Relaxed point defects in UCoGa5 (P4/mmm)

Each is one defect in a periodic cell, named by the atoms that it adds and removes. Nearby atoms may have rearranged, and its site needn't be the most stable one. Unless it was free, the lattice is the bulk crystal's, which may come from another functional.

One interstitial H atom (Co2Ga10HU2), relaxed in r2SCAN with the lattice free:
15
Lattice="4.2024 -4.2236 -0.0019 8.4047 0 0 8.4047 -8.4442 6.8346" pbc="T T T"
H 6.309 -3.675 0.665
Ga 8.437 -6.375 2.094
Ga 12.586 -6.375 2.094
Ga 10.511 -4.278 2.08
Ga 6.309 -4.488 2.238
Co 8.406 -4.259 3.377
Co 12.616 -4.259 3.377
Ga 10.511 -8.452 4.709
Ga 14.714 -8.442 4.66
Ga 8.405 -6.364 4.669
Ga 12.617 -6.364 4.669
Ga 14.714 -10.443 6.616
Ga 18.916 -10.657 6.744
U 8.46 -8.47 6.813
U 12.562 -8.47 6.813
